Computed properties of Cu2Br3I (P-6m2)

Cu2Br3I was derived from Mg2Br3I (P-6m2; itself a randomly generated crystal) by replacing Mg by Cd, then replacing Cd by Cu.

How was it computed?
Structure relaxed by LDA in the program Quantum ESPRESSO. Relaxed separately: the machine-learned potential SevenNet-0.

Computing times, on virtual CPUs of a shared server
Method | k-points | One run
LDA (Quantum ESPRESSO) | 11×11×4 | 2.9 min on 2 CPUs
SevenNet-0 | n/a | under 1 s on 1 CPU
One run is the wall time to compute the 6-atom cell from scratch, at fixed geometry with those k-points, plus any analysis of its bands, orbitals and charges, which differs between methods.

A machine-learned potential finds that this structure, once disturbed, distorts and gains at least 19 meV per atom. The density of states is a broadened average over interpolated bands, and can be 20% or more from the value at the Fermi level itself. The formation energy's elemental references include the Br2 molecule and the I2 molecule.

What does the calculation predict?
Method | Formation energy (eV/atom) | Volume per atom (Å³) | Bulk modulus (GPa) | Density of states at E_F (states/eV per atom)
LDA | −0.399 | 25.21 | n/a | 0.90
SevenNet-0 | −0.267 | 28.66 | 34 | n/a

It has no band gap in LDA, and the states at the Fermi level are mainly Br p, I p and Cu d.

What is known of its stability?
At 0 K, SevenNet-0 finds no imaginary vibration in a supercell of 24 atoms.

Where are the atoms?
data_Cu2Br3I
_symmetry_space_group_name_H-M 'P-6m2'
_symmetry_Int_Tables_number 187
_cell_length_a 4.137
_cell_length_b 4.137
_cell_length_c 10.202
_cell_angle_alpha 90
_cell_angle_beta 90
_cell_angle_gamma 120
loop_
_atom_site_label
_atom_site_fract_x
_atom_site_fract_y
_atom_site_fract_z
Cu1 0.6667 0.3333 0.2391
Br1 0.3333 0.6667 0.2405
Br2 0.6667 0.3333 0
I1 0.6667 0.3333 0.5